Relaxed point defects in CdSiCu2Te4 (I-42m)

Each is one defect in a periodic cell, named by the atoms that it adds and removes. Nearby atoms may have rearranged, and its site needn't be the most stable one. Unless it was free, the lattice is the bulk crystal's, which may come from another functional.

One Te vacancy (Cd6Cu12Si6Te23, charge +2), relaxed in r2SCAN:
47
Lattice="3.0729 -9.2188 -5.9281 3.0729 9.2188 -5.9281 9.2188 -3.0729 5.9281" pbc="T T T"
Cu 6.143 -3.069 -8.989
Cu 5.746 3.347 -8.456
Cu 9.503 -0.407 -8.43
Te 4.715 -4.721 -7.596
Te 7.472 -1.459 -7.5
Te 4.7 1.311 -7.537
Si 6.43 -5.873 -6.239
Cd 3.095 -3.013 -5.943
Cd 9.294 -3 -5.95
Si 6.148 0.016 -5.891
Si 12.318 0.024 -5.878
Cd 9.239 3.091 -5.865
Si 6.171 6.15 -5.894
Te 4.735 4.72 -4.359
Te 13.622 -4.771 -4.296
Te 7.55 -4.735 -4.34
Te 4.743 -1.418 -4.327
Te 10.907 -1.38 -4.301
Te 7.586 1.407 -4.319
Cu 3.077 0.029 -3.058
Cu 9.19 -6.173 -3.011
Cu 6.133 -3.088 -2.987
Cu 12.208 -3.115 -2.962
Cu 9.226 0.002 -2.953
Cu 6.205 3.096 -3.009
Te 4.513 1.647 -1.675
Te 10.652 -10.551 -1.606
Te 4.51 -4.482 -1.561
Te 10.573 -4.524 -1.605
Te 7.821 -1.697 -1.637
Te 1.754 -1.64 -1.611
Te 10.634 1.678 -1.613
Te 7.822 4.495 -1.597
Te 7.818 -7.786 -1.549
Cd 11.941 5.781 -0.342
Cd 12.297 -0.009 -0.051
Si 9.205 -3.088 -0.008
Cd 6.191 -0.029 -0.047
Si 9.191 3.029 -0.015
Te 10.634 -1.655 1.548
Te 10.673 -7.745 1.585
Te 7.82 -4.467 1.63
Te 4.519 -1.627 1.583
Te 7.765 1.643 1.568
Cu 9.229 0.005 2.866
Cu 9.253 -6.112 2.993
Cu 6.169 -3.035 2.976

One Te vacancy (Cd6Cu12Si6Te23, charge -2), relaxed in r2SCAN:
47
Lattice="3.0729 -9.2188 -5.9281 3.0729 9.2188 -5.9281 9.2188 -3.0729 5.9281" pbc="T T T"
Cu 6.011 -3.012 -9.141
Cu 9.167 -0.194 -8.68
Cu 5.95 3.013 -8.689
Te 4.724 -4.704 -7.715
Te 7.442 -1.577 -7.508
Te 4.597 1.267 -7.482
Si 5.941 -6.294 -6.041
Cd 9.231 3.027 -5.956
Cd 9.217 -3.174 -5.918
Si 6.108 -0.085 -5.926
Te 13.778 -4.579 -4.647
Te 7.476 -4.829 -4.454
Te 10.868 -1.438 -4.38
Te 7.54 1.369 -4.377
Te 4.724 4.753 -4.417
Te 4.664 -1.471 -4.341
Cd 4.659 -7.654 -4.07
Cu 9.145 -6.209 -3.075
Cu 12.271 -3.221 -3.1
Cu 6.15 3.098 -3.058
Cu 6.125 -3.159 -3.044
Cu 3.011 -0.048 -2.967
Cu 9.198 -0.043 -2.999
Te 10.574 -4.56 -1.674
Te 4.477 1.684 -1.735
Te 10.612 1.656 -1.657
Te 7.825 4.484 -1.683
Te 7.775 -7.874 -1.633
Te 4.459 -4.55 -1.625
Te 7.768 -1.726 -1.642
Te 10.742 -10.735 -1.47
Te 1.564 -1.561 -1.47
Si 9.266 -9.296 -0.072
Cd 12.311 -6.219 -0.114
Si 3.034 -3.031 -0.101
Cd 6.084 0.028 -0.108
Si 9.203 -3.125 -0.049
Cd 12.226 -0.005 0.003
Si 9.233 3.101 -0.029
Te 7.779 1.629 1.502
Te 10.677 -7.864 1.568
Te 7.788 -4.503 1.585
Te 10.569 -1.693 1.576
Te 4.433 -1.608 1.558
Cu 6.162 -2.971 2.941
Cu 9.307 -6.138 2.959
Cu 9.13 -0.03 2.957

One Te vacancy (Cd6Cu12Si6Te23, charge +1, atomic moments summing to 0.6 μB), relaxed in r2SCAN:
47
Lattice="3.0729 -9.2188 -5.9281 3.0729 9.2188 -5.9281 9.2188 -3.0729 5.9281" pbc="T T T"
Cu 6.148 -3.076 -8.975
Cu 9.515 -0.384 -8.465
Cu 5.761 3.359 -8.472
Te 4.77 -4.728 -7.569
Te 7.489 -1.44 -7.518
Te 4.703 1.327 -7.533
Cd 3.146 -3.051 -6.005
Si 6.072 -6.228 -5.94
Cd 9.227 -3.066 -5.927
Si 6.154 0.01 -5.894
Si 12.31 0.018 -5.879
Cd 9.242 3.089 -5.888
Te 7.528 -4.776 -4.394
Te 4.747 4.73 -4.351
Te 13.642 -4.767 -4.309
Te 4.745 -1.423 -4.337
Te 10.885 -1.403 -4.326
Te 7.583 1.419 -4.323
Cu 9.189 -6.132 -3.033
Cu 6.192 -3.102 -3.028
Cu 12.217 -3.111 -2.971
Cu 9.227 0.002 -2.959
Cu 3.127 0.06 -3.022
Cu 6.204 3.106 -2.992
Te 10.659 -10.537 -1.613
Te 7.84 -7.777 -1.566
Te 4.531 -4.463 -1.588
Te 10.589 -4.516 -1.595
Te 7.823 -1.685 -1.626
Te 1.765 -1.629 -1.621
Te 4.502 1.71 -1.649
Te 10.641 1.683 -1.614
Te 7.838 4.513 -1.604
Cd 11.956 5.801 -0.349
Cd 6.154 0.034 -0.112
Si 3.105 -3.069 0.022
Si 9.23 -3.063 -0.008
Cd 12.288 -0.009 -0.02
Si 9.187 3.036 -0.015
Te 10.678 -7.738 1.567
Te 7.827 -4.463 1.609
Te 4.538 -1.621 1.561
Te 10.629 -1.644 1.59
Te 7.761 1.645 1.557
Cu 9.251 0.066 2.912
Cu 9.263 -6.102 2.984
Cu 6.188 -3.024 2.963

One Te vacancy (Cd6Cu12Si6Te23, charge -1, atomic moments summing to 0.6 μB), relaxed in r2SCAN:
47
Lattice="3.0729 -9.2188 -5.9281 3.0729 9.2188 -5.9281 9.2188 -3.0729 5.9281" pbc="T T T"
Cu 6.021 -3.067 -9.111
Cu 9.243 -0.216 -8.705
Cu 5.903 3.073 -8.686
Te 4.711 -4.752 -7.671
Te 7.435 -1.521 -7.564
Te 4.612 1.262 -7.532
Si 6.031 -6.224 -6.007
Cd 9.246 -3.117 -5.989
Si 6.103 -0.064 -5.931
Cd 9.217 3.035 -5.933
Te 13.775 -4.632 -4.602
Te 7.518 -4.771 -4.454
Te 10.864 -1.428 -4.389
Te 7.53 1.365 -4.363
Te 4.715 4.713 -4.413
Te 4.66 -1.453 -4.343
Cd 4.702 -7.589 -4.08
Cu 9.151 -6.201 -3.081
Cu 12.253 -3.219 -3.125
Cu 6.115 -3.146 -3.046
Cu 2.981 -0.066 -2.956
Cu 9.196 -0.047 -3
Cu 6.136 3.074 -3.035
Te 10.573 -4.547 -1.685
Te 7.773 -1.729 -1.651
Te 10.606 1.645 -1.658
Te 4.444 1.66 -1.699
Te 7.826 4.461 -1.68
Te 7.778 -7.843 -1.63
Te 4.465 -4.553 -1.633
Te 10.734 -10.755 -1.45
Te 1.544 -1.572 -1.456
Si 9.26 -9.301 -0.078
Cd 12.299 -6.189 -0.108
Si 3.007 -3.051 -0.096
Cd 6.108 0.009 -0.103
Si 9.196 -3.127 -0.047
Cd 12.22 -0.023 -0.023
Si 9.229 3.075 -0.023
Te 10.651 -7.835 1.546
Te 4.455 -1.646 1.533
Te 7.775 1.616 1.517
Te 7.788 -4.509 1.583
Te 10.574 -1.694 1.57
Cu 9.291 -6.134 2.976
Cu 6.174 -2.984 2.952
Cu 9.108 -0.059 2.963

One Si vacancy (Cd6Cu12Si5Te24, charge -4), loosely relaxed in r2SCAN:
47
Lattice="3.0729 -9.2188 -5.9281 3.0729 9.2188 -5.9281 9.2188 -3.0729 5.9281" pbc="T T T"
Cd 6.147 -0.025 -11.754
Cu 6.259 -3.034 -8.869
Cu 9.178 -0.095 -8.869
Cu 6.022 3.055 -8.87
Te 4.753 -4.714 -7.521
Te 7.49 -1.339 -7.472
Te 4.808 1.33 -7.482
Cd 9.128 -2.978 -6.099
Cd 3.214 2.994 -6.085
Si 6.147 -6.159 -5.93
Si 12.256 0.016 -5.922
Si 6.166 6.096 -5.924
Cd 3.173 -2.957 -5.797
Cd 9.1 2.962 -5.752
Te 7.557 -4.713 -4.351
Te 10.83 -1.401 -4.383
Te 4.803 -1.345 -4.377
Te 7.464 1.307 -4.403
Te 4.73 -7.534 -4.291
Te 4.749 4.706 -4.347
Te 13.682 -4.735 -4.233
Cu 9.191 -6.139 -2.958
Cu 6.047 -3.054 -2.998
Cu 3.101 -0.091 -3.001
Cu 9.188 0.1 -3.026
Cu 6.247 3.03 -3.028
Cu 12.292 3.075 -2.959
Cu 9.221 6.144 -2.96
Cu 12.303 -2.939 -2.941
Te 7.837 -1.687 -1.665
Te 10.64 -10.633 -1.56
Te 7.779 -7.814 -1.604
Te 4.481 -4.532 -1.584
Te 10.641 -4.467 -1.606
Te 4.475 1.676 -1.644
Te 10.643 1.657 -1.558
Te 7.816 4.475 -1.568
Te 1.653 -1.668 -1.544
Cd 6.167 -0.008 -0.096
Si 9.239 -3.057 -0.009
Si 9.259 3.097 0.012
Te 10.626 -7.766 1.537
Te 7.807 -4.485 1.57
Te 4.521 -1.65 1.554
Te 10.664 -1.645 1.589
Te 7.797 1.666 1.577
Cu 9.236 0.001 2.968

One Si vacancy (Cd6Cu12Si5Te24, charge -3, atomic moments summing to 0.7 μB), loosely relaxed in r2SCAN:
47
Lattice="3.0729 -9.2188 -5.9281 3.0729 9.2188 -5.9281 9.2188 -3.0729 5.9281" pbc="T T T"
Cd 6.149 -0.016 -11.769
Cu 6.235 -3.043 -8.896
Cu 9.18 -0.082 -8.873
Cu 6.045 3.05 -8.871
Te 4.748 -4.712 -7.523
Te 7.465 -1.33 -7.524
Te 4.816 1.313 -7.527
Cd 9.108 -2.96 -6.057
Cd 3.217 2.967 -6.041
Si 6.16 -6.148 -5.947
Si 12.266 0.013 -5.921
Si 6.16 6.11 -5.921
Cd 3.174 -2.968 -5.786
Cd 9.12 2.981 -5.758
Te 10.83 -1.393 -4.357
Te 4.821 -1.326 -4.42
Te 7.483 1.315 -4.416
Te 4.747 -7.527 -4.311
Te 7.545 -4.695 -4.345
Te 13.671 -4.745 -4.275
Te 4.758 4.697 -4.335
Cu 9.18 -6.13 -2.96
Cu 6.026 -3.036 -2.999
Cu 3.118 -0.112 -3.005
Cu 9.185 0.104 -3.001
Cu 6.266 3.028 -3.015
Cu 12.293 3.074 -2.953
Cu 9.221 6.142 -2.959
Cu 12.292 -2.974 -2.94
Te 7.828 -1.687 -1.66
Te 4.481 1.669 -1.652
Te 10.64 -10.632 -1.564
Te 7.781 -7.81 -1.594
Te 4.481 -4.522 -1.576
Te 10.636 -4.48 -1.592
Te 10.656 1.648 -1.553
Te 7.805 4.491 -1.56
Te 1.654 -1.665 -1.547
Cd 6.161 -0.009 -0.09
Si 9.236 -3.055 -0.006
Si 9.237 3.078 0.008
Te 10.628 -7.777 1.561
Te 7.812 -4.481 1.58
Te 10.672 -1.659 1.6
Te 4.518 -1.648 1.568
Te 7.783 1.661 1.583
Cu 9.236 0.001 2.964

One interstitial Te atom (Cd6Cu12Si6Te25, charge -2), loosely relaxed in r2SCAN:
49
Lattice="3.0729 -9.2188 -5.9281 3.0729 9.2188 -5.9281 9.2188 -3.0729 5.9281" pbc="T T T"
Cu 9.351 -0.108 -8.827
Cu 6.238 3.033 -8.816
Cu 6.23 -2.986 -8.679
Te 4.805 -4.817 -7.474
Te 7.724 -1.439 -7.33
Te 4.792 1.492 -7.348
Cd 3.144 -3.116 -5.988
Cd 9.389 -3.232 -5.871
Si 6.194 -0.024 -5.872
Si 6.219 -6.151 -5.837
Si 12.371 -0.073 -5.848
Cd 9.098 3.144 -5.659
Te 4.613 4.847 -4.384
Te 12.294 -6.674 -4.257
Te 7.603 -4.712 -4.262
Te 11.022 -1.553 -4.304
Te 4.706 -1.42 -4.336
Te 4.89 -7.56 -4.201
Te 7.476 1.375 -4.188
Te 14.093 -4.423 -4.136
Te 9.857 -8.244 -3.822
Cu 9.323 -0.111 -3.119
Cu 6.04 3.247 -3.051
Cu 6.103 -3.083 -2.975
Cu 3.056 0.052 -3.034
Cu 12.449 -3.048 -2.796
Cu 8.912 -6.179 -2.645
Te 10.763 1.655 -1.935
Te 7.851 4.561 -1.808
Te 7.902 -1.754 -1.705
Te 4.414 1.752 -1.678
Te 10.669 -4.565 -1.642
Te 1.745 -1.66 -1.649
Te 4.513 -4.485 -1.517
Te 10.718 -10.765 -1.439
Te 7.613 -7.865 -1.207
Si 8.605 2.333 -0.753
Cd 6.707 0.546 -0.606
Si 9.288 -3.095 -0.067
Si 3.098 -3.031 0.049
Cd 0.278 0.026 0.042
Cd 12.162 0.145 -0.022
Te 4.6 -1.533 1.399
Te 10.599 -1.606 1.548
Te 10.782 -7.857 1.595
Te 7.878 -4.408 1.583
Cu 9.386 -6.08 2.776
Cu 6.186 -2.92 2.849
Cu 9.085 -0.012 2.934

One interstitial Te atom (Cd6Cu12Si6Te25, charge -1, atomic moments summing to 0.7 μB), loosely relaxed in r2SCAN:
49
Lattice="3.0729 -9.2188 -5.9281 3.0729 9.2188 -5.9281 9.2188 -3.0729 5.9281" pbc="T T T"
Cu 9.341 -0.095 -8.847
Cu 6.26 -2.989 -8.711
Te 4.814 -4.761 -7.467
Te 4.833 1.465 -7.369
Te 7.74 -1.448 -7.348
Cd 3.121 -3.1 -5.951
Si 6.217 -6.159 -5.857
Cd 9.398 -3.247 -5.888
Si 6.219 -0.042 -5.872
Si 12.342 -0.046 -5.848
Cd 9.064 3.172 -5.651
Te 4.636 4.832 -4.391
Te 7.639 -4.757 -4.271
Te 11.039 -1.575 -4.314
Te 4.726 -1.428 -4.336
Te 4.868 -7.556 -4.229
Te 12.141 -6.519 -4.237
Te 14.1 -4.447 -4.176
Te 7.495 1.359 -4.182
Te 9.898 -8.265 -3.76
Cu 9.348 -0.127 -3.107
Cu 6.131 -3.107 -2.995
Cu 3.069 0.048 -3.043
Cu 6.048 3.223 -3.049
Cu 3.157 -6.174 -2.909
Cu 12.469 -3.07 -2.794
Cu 8.941 -6.173 -2.577
Te 10.766 1.617 -1.866
Te 7.865 4.53 -1.812
Te 7.898 -1.757 -1.713
Te 1.736 -1.654 -1.667
Te 4.419 1.748 -1.683
Te 10.663 -4.518 -1.591
Te 10.681 -10.722 -1.494
Te 4.509 -4.478 -1.541
Te 7.574 -7.852 -1.204
Si 8.584 2.298 -0.763
Cd 6.677 0.497 -0.575
Si 9.265 -3.062 -0.033
Si 3.085 -3.034 0.02
Cd 0.262 0.059 -0.014
Cd 12.238 0.081 -0.03
Te 4.572 -1.549 1.385
Te 10.754 -7.848 1.604
Te 7.879 -4.42 1.601
Te 10.605 -1.584 1.559
Cu 9.352 -6.104 2.825
Cu 6.172 -2.938 2.825
Cu 9.15 0.077 2.96

One interstitial Cd atom (Cd7Cu12Si6Te24, charge +2), relaxed in r2SCAN:
49
Lattice="3.0729 -9.2188 -5.9281 3.0729 9.2188 -5.9281 9.2188 -3.0729 5.9281" pbc="T T T"
Cd 6.259 -0.072 -11.744
Cu 6.11 -3.061 -8.892
Cu 6.106 3.084 -8.88
Cu 9.178 0.036 -8.817
Te 4.704 -4.71 -7.525
Te 7.515 -1.408 -7.519
Te 4.725 1.404 -7.518
Cd 3.115 3.136 -5.963
Si 6.096 -6.106 -5.909
Cd 3.069 -3.086 -5.891
Cd 9.21 -3.034 -5.932
Si 6.126 0 -5.913
Cd 9.141 3.031 -5.921
Si 12.228 0.049 -5.845
Te 4.729 -7.521 -4.289
Te 7.552 -4.703 -4.347
Te 13.694 -4.726 -4.325
Te 4.714 -1.41 -4.326
Te 10.835 -1.404 -4.285
Te 7.523 1.4 -4.294
Te 4.723 4.792 -4.334
Cu 9.155 -6.14 -2.966
Cu 6.129 -3.069 -2.96
Cu 12.301 -3.057 -2.977
Cu 3.066 -0.012 -2.968
Cu 6.161 3.139 -3.022
Cu 9.154 -0.016 -2.924
Cu 12.307 3.062 -2.89
Cu 9.23 6.154 -2.92
Te 10.689 -4.556 -1.673
Te 4.369 1.809 -1.724
Te 7.799 -7.799 -1.574
Te 4.479 -4.492 -1.602
Te 1.687 -1.656 -1.585
Te 10.598 1.654 -1.608
Te 7.798 4.492 -1.597
Te 7.799 -1.713 -1.543
Te 10.647 -10.642 -1.398
Si 9.319 -3.204 -0.076
Cd 5.857 0.257 -0.084
Si 3.084 -3.092 -0.02
Si 9.251 3.099 -0.029
Cd 7.576 -1.429 1.491
Te 10.613 -7.777 1.633
Te 7.84 -4.553 1.579
Te 10.662 -1.686 1.55
Te 4.435 -1.608 1.623
Te 7.757 1.711 1.563
Cu 9.199 0.011 3.004

One interstitial Cd atom (Cd7Cu12Si6Te24, charge +1, atomic moments summing to 0.6 μB), relaxed in r2SCAN:
49
Lattice="3.0729 -9.2188 -5.9281 3.0729 9.2188 -5.9281 9.2188 -3.0729 5.9281" pbc="T T T"
Cd 6.264 -0.02 -11.752
Cu 6.117 -3.061 -8.885
Cu 6.111 3.086 -8.876
Cu 9.185 0.015 -8.813
Te 4.705 -4.705 -7.507
Te 7.52 -1.414 -7.499
Te 4.721 1.408 -7.516
Si 6.113 -6.101 -5.908
Cd 3.059 -3.084 -5.882
Cd 9.213 -3.033 -5.899
Si 6.122 0.005 -5.914
Cd 9.163 3.034 -5.943
Si 6.102 6.129 -5.931
Si 12.25 0.021 -5.825
Te 4.755 -7.509 -4.27
Te 7.558 -4.712 -4.325
Te 13.731 -4.692 -4.322
Te 4.727 -1.416 -4.324
Te 10.832 -1.395 -4.253
Te 7.522 1.416 -4.307
Te 4.68 4.755 -4.343
Cu 9.179 -6.174 -2.984
Cu 6.122 -3.081 -2.959
Cu 12.297 -3.069 -2.967
Cu 3.083 -0.03 -2.965
Cu 6.146 3.135 -3.019
Cu 9.156 0.018 -2.929
Cu 12.291 3.071 -2.888
Cu 9.203 6.151 -2.942
Te 10.685 -4.577 -1.668
Te 4.379 1.789 -1.706
Te 7.816 -7.825 -1.567
Te 4.458 -4.478 -1.585
Te 7.802 -1.696 -1.602
Te 1.665 -1.647 -1.591
Te 10.58 1.688 -1.594
Te 7.772 4.521 -1.606
Te 10.641 -10.641 -1.401
Si 9.302 -3.186 -0.082
Cd 5.93 0.197 -0.13
Cd 12.285 0.045 -0.049
Si 9.239 3.161 -0.014
Cd 7.571 -1.424 1.498
Te 7.793 1.71 1.531
Te 7.825 -4.557 1.575
Te 10.696 -1.705 1.552
Te 4.395 -1.623 1.586
Te 10.611 -7.776 1.652
Cu 9.233 0.002 2.986

One interstitial Si atom (Cd6Cu12Si7Te24, charge +2), relaxed in r2SCAN:
49
Lattice="3.0729 -9.2188 -5.9281 3.0729 9.2188 -5.9281 9.2188 -3.0729 5.9281" pbc="T T T"
Cd 6.294 -0.133 -11.683
Cu 6.076 -3.104 -8.888
Cu 6.101 3.09 -8.885
Cu 9.158 0.012 -8.808
Te 4.659 -4.77 -7.543
Te 7.485 -1.432 -7.524
Te 4.712 1.422 -7.519
Cd 3.102 3.145 -5.962
Si 6.106 -6.131 -5.933
Cd 9.194 -3.039 -5.943
Si 6.124 0.015 -5.928
Cd 9.146 3.06 -5.945
Si 6.148 6.115 -5.93
Si 12.202 0.085 -5.841
Te 7.543 -4.712 -4.362
Te 4.723 -1.421 -4.354
Te 4.735 -7.518 -4.281
Te 13.672 -4.727 -4.294
Te 10.843 -1.41 -4.31
Te 7.533 1.421 -4.321
Te 4.715 4.774 -4.326
Cu 9.168 -6.115 -2.964
Cu 6.125 -3.084 -2.986
Cu 9.181 0.005 -2.979
Cu 6.17 3.14 -3.01
Cu 12.275 -3.052 -2.949
Cu 3.127 -0.035 -2.939
Cu 12.307 3.067 -2.885
Te 4.439 1.763 -1.679
Te 7.791 -7.792 -1.599
Te 4.47 -4.482 -1.61
Te 10.604 -4.471 -1.622
Te 1.698 -1.668 -1.583
Te 7.785 -1.663 -1.649
Te 10.597 1.667 -1.61
Te 7.81 4.531 -1.619
Te 10.639 -10.674 -1.345
Cd 6.054 0.117 -0.125
Cd 12.267 -6.121 -0.025
Si 9.215 -3.05 -0.031
Si 9.246 3.125 -0.031
Te 10.621 -7.756 1.615
Te 7.845 -4.528 1.593
Te 10.713 -1.7 1.584
Te 4.424 -1.592 1.596
Te 7.774 1.727 1.563
Si 7.59 -1.486 1.736
Cu 9.139 -0.104 2.941
Cu 6.186 -3 2.957

Te in place of one Cu atom (Cd6Cu11Si6Te25, charge +3), loosely relaxed in r2SCAN:
48
Lattice="3.0729 -9.2188 -5.9281 3.0729 9.2188 -5.9281 9.2188 -3.0729 5.9281" pbc="T T T"
Cu 6.129 -3.09 -8.909
Te 6.133 3.035 -8.901
Cu 9.295 -0.102 -8.781
Te 4.743 -4.781 -7.556
Te 7.54 -1.448 -7.534
Te 4.454 1.159 -7.329
Si 6.234 -6.117 -5.992
Cd 3.206 -2.992 -6.045
Si 12.244 -0.026 -5.965
Cd 9.246 -3.078 -5.936
Si 6.211 -0.063 -5.882
Si 6.098 6.218 -5.868
Cd 9.298 2.985 -5.82
Te 4.981 -7.857 -4.535
Te 13.699 -4.765 -4.336
Te 7.575 -4.736 -4.33
Te 4.732 -1.4 -4.311
Te 10.866 -1.387 -4.329
Te 7.549 1.417 -4.311
Te 4.753 4.738 -4.314
Cu 12.191 -3.162 -3.068
Cu 9.197 -6.168 -2.995
Cu 6.252 -2.991 -3.042
Cu 3.077 0.011 -2.963
Cu 9.208 0.001 -2.971
Cu 6.157 3.079 -2.961
Cu 12.165 3.166 -2.868
Cu 9.203 6.16 -2.925
Te 10.625 -10.605 -1.601
Te 7.8 -7.795 -1.605
Te 10.583 -4.515 -1.614
Te 1.686 -1.676 -1.64
Te 7.837 -1.643 -1.571
Te 4.512 1.654 -1.631
Te 10.579 1.661 -1.586
Te 7.805 4.482 -1.599
Te 4.729 -4.259 -1.435
Cd 12.181 6.04 -0.107
Si 9.241 -3.069 0.01
Cd 6.176 0.038 -0.002
Si 9.181 3.071 0.005
Cd 12.187 0.11 0.112
Te 10.417 -7.494 1.433
Te 7.775 -4.434 1.604
Te 10.625 -1.67 1.634
Te 4.53 -1.647 1.596
Te 7.807 1.662 1.613
Cu 9.205 -0.009 2.951

Te in place of one Cu atom (Cd6Cu11Si6Te25, charge +1), loosely relaxed in r2SCAN:
48
Lattice="3.0729 -9.2188 -5.9281 3.0729 9.2188 -5.9281 9.2188 -3.0729 5.9281" pbc="T T T"
Cu 6.084 -3.058 -8.924
Cu 9.234 -0.066 -8.846
Te 6.846 2.786 -8.235
Te 4.691 -4.724 -7.559
Te 7.487 -1.406 -7.55
Te 4.513 1.237 -7.383
Si 6.172 -6.096 -6.025
Cd 9.178 -3.065 -5.969
Si 6.085 -0.099 -5.866
Cd 9.297 2.912 -5.732
Te 4.91 -7.824 -4.633
Te 7.543 -4.731 -4.35
Te 13.665 -4.73 -4.371
Te 10.824 -1.39 -4.409
Te 4.712 4.79 -4.352
Te 4.648 -1.495 -4.318
Te 7.465 1.367 -4.279
Cu 12.181 -3.102 -3.082
Cu 9.189 -6.155 -2.996
Cu 6.259 -2.966 -3.045
Cu 3.056 -0.003 -2.974
Cu 9.253 0.043 -2.999
Cu 6.118 3.122 -3.002
Cu 9.238 6.107 -2.976
Te 10.55 -10.558 -1.672
Te 4.487 1.681 -1.659
Te 7.745 -7.781 -1.643
Te 10.596 -4.491 -1.624
Te 1.638 -1.667 -1.633
Te 7.876 -1.595 -1.599
Te 10.614 1.722 -1.642
Te 7.777 4.498 -1.626
Te 4.913 -4.076 -1.169
Cd 12.095 6.109 -0.176
Si 9.151 -9.168 -0.06
Cd 12.181 -6.209 0.003
Si 9.223 -3.067 -0.013
Cd 6.134 0.022 -0.022
Cd 12.189 0.121 0.044
Si 9.173 3.082 -0.04
Si 3.029 -2.923 0.073
Te 10.583 -7.908 1.544
Te 7.88 -4.477 1.645
Te 10.628 -1.651 1.593
Te 7.788 1.675 1.569
Te 4.531 -1.624 1.666
Cu 9.28 -6.198 2.894
Cu 9.205 0.009 2.921

Te in place of one Cd atom (Cd5Cu12Si6Te25, charge +2), relaxed in r2SCAN:
48
Lattice="3.0729 -9.2188 -5.9281 3.0729 9.2188 -5.9281 9.2188 -3.0729 5.9281" pbc="T T T"
Cu 6.145 -3.077 -8.888
Cu 9.21 0.005 -8.882
Cu 6.119 3.076 -8.887
Te 4.723 -4.75 -7.535
Te 7.542 -1.404 -7.525
Te 4.731 1.402 -7.528
Si 6.192 -6.12 -5.973
Cd 9.222 -3.067 -5.941
Cd 3.091 -3.041 -5.933
Si 6.151 0.014 -5.924
Si 12.241 0.031 -5.902
Cd 3.071 3.066 -5.925
Cd 9.219 3.079 -5.92
Si 6.186 6.085 -5.883
Te 4.782 -7.486 -4.259
Te 7.551 -4.738 -4.314
Te 4.754 -1.41 -4.328
Te 10.859 -1.413 -4.331
Te 7.566 1.423 -4.332
Te 4.722 4.723 -4.322
Te 13.625 -4.801 -4.227
Cu 9.204 -6.146 -2.974
Cu 6.164 -3.07 -2.951
Cu 12.266 -3.063 -2.954
Cu 3.078 -0.012 -2.974
Cu 9.205 -0.005 -2.972
Cu 6.14 3.062 -2.974
Cu 9.188 6.14 -2.991
Te 10.502 -10.507 -1.71
Te 1.788 -1.805 -1.692
Te 7.803 -7.804 -1.617
Te 4.484 -4.485 -1.623
Te 10.611 -4.488 -1.601
Te 7.818 -1.664 -1.589
Te 4.491 1.646 -1.6
Te 10.635 1.647 -1.611
Te 7.797 4.477 -1.61
Si 9.217 3.056 -0.058
Si 9.227 -3.064 0.004
Cd 6.173 0.001 -0.004
Te 10.638 -7.8 1.572
Te 7.816 -4.475 1.599
Te 10.639 -1.663 1.612
Te 4.477 -1.64 1.596
Te 7.824 1.703 1.599
Cu 9.215 -6.167 2.941
Cu 9.216 0.005 2.924
Te 9.235 -3.077 5.879

Cu in place of one Te atom (Cd6Cu13Si6Te23, charge -1), relaxed in r2SCAN:
48
Lattice="3.0729 -9.2188 -5.9281 3.0729 9.2188 -5.9281 9.2188 -3.0729 5.9281" pbc="T T T"
Cd 6.01 0.679 -10.973
Cu 6.081 2.717 -9.137
Cu 6.123 -3.115 -8.914
Cu 9.196 -0.062 -8.865
Te 7.488 -1.391 -7.551
Te 4.855 -4.809 -7.45
Te 4.662 1.401 -7.425
Cd 9.296 -2.968 -5.998
Cd 3.187 -3.112 -5.929
Si 6.128 0.002 -5.885
Si 6.289 -6.245 -5.77
Te 7.726 -4.609 -4.385
Te 10.909 -1.358 -4.35
Te 7.611 1.422 -4.358
Cu 5.028 -7.346 -4.296
Te 13.698 -4.748 -4.33
Te 4.755 -1.419 -4.262
Te 4.771 4.746 -4.347
Cu 9.274 -6.096 -3.003
Cu 6.187 -3.136 -2.951
Cu 12.285 -3.081 -2.97
Cu 6.212 3.101 -3.012
Cu 3.081 -0.023 -2.881
Cu 9.23 0.002 -2.941
Te 4.4 -4.595 -1.778
Te 7.777 -7.754 -1.708
Te 7.836 -1.693 -1.578
Te 4.574 1.702 -1.634
Te 10.652 1.692 -1.6
Te 7.857 4.521 -1.629
Te 10.663 -10.628 -1.509
Te 10.674 -4.502 -1.545
Te 1.575 -1.503 -1.405
Si 9.205 -9.158 -0.055
Cd 6.114 -6.095 -0.085
Si 3.036 -3.084 -0.116
Si 9.253 -3.082 0.029
Cd 6.179 0.033 -0.041
Si 9.227 3.091 0
Cd 12.236 0.03 0.083
Te 4.45 -1.627 1.511
Te 10.66 -7.812 1.592
Te 7.794 -4.494 1.581
Te 7.836 1.647 1.599
Te 10.627 -1.676 1.668
Cu 6.167 -2.986 2.926
Cu 9.318 -6.064 3.02
Cu 9.243 0.026 3.043

Cu in place of one Te atom (Cd6Cu13Si6Te23, charge -3), loosely relaxed in r2SCAN:
48
Lattice="3.0729 -9.2188 -5.9281 3.0729 9.2188 -5.9281 9.2188 -3.0729 5.9281" pbc="T T T"
Cu 8.766 -0.025 -9.074
Cu 6.043 -3.076 -8.971
Cu 6.071 2.663 -9.027
Te 4.762 -4.734 -7.519
Te 7.44 -1.481 -7.49
Te 4.622 1.301 -7.443
Cd 9.472 -2.909 -6.077
Cd 3.11 -3.128 -5.887
Si 6.1 -0.049 -5.864
Cd 3.074 3.104 -5.867
Si 6.143 -6.119 -5.76
Cd 3.673 -8.562 -4.994
Te 7.811 -4.511 -4.573
Te 13.717 -4.669 -4.448
Te 10.971 -1.334 -4.353
Te 4.749 4.792 -4.385
Te 7.545 1.402 -4.312
Te 4.695 -1.44 -4.225
Cu 5.337 -6.912 -3.775
Cu 9.126 -6.126 -3.091
Cu 6.252 -3.156 -3.063
Cu 12.224 -3.184 -2.984
Cu 9.232 -0.025 -2.957
Cu 6.108 3.108 -2.991
Cu 3.026 0.004 -2.865
Te 7.441 -7.714 -1.955
Te 4.65 -4.873 -1.967
Te 7.894 4.449 -1.68
Te 10.585 -4.578 -1.577
Te 7.786 -1.684 -1.568
Te 4.482 1.729 -1.57
Te 10.654 1.671 -1.596
Te 10.858 -10.759 -1.345
Te 1.523 -1.426 -1.345
Si 3.134 -3.072 -0.193
Si 9.269 -9.11 -0.15
Cd 6.171 -6.166 -0.004
Si 9.233 -3.095 -0.003
Cd 6.067 0.006 0.033
Si 9.229 3.063 0.026
Te 7.806 -4.474 1.596
Te 10.625 -1.66 1.603
Te 7.798 1.618 1.614
Te 10.719 -7.834 1.688
Te 4.389 -1.605 1.656
Cu 6.233 -2.93 3.018
Cu 9.337 -6.051 3.053
Cu 9.19 -0.041 3.052
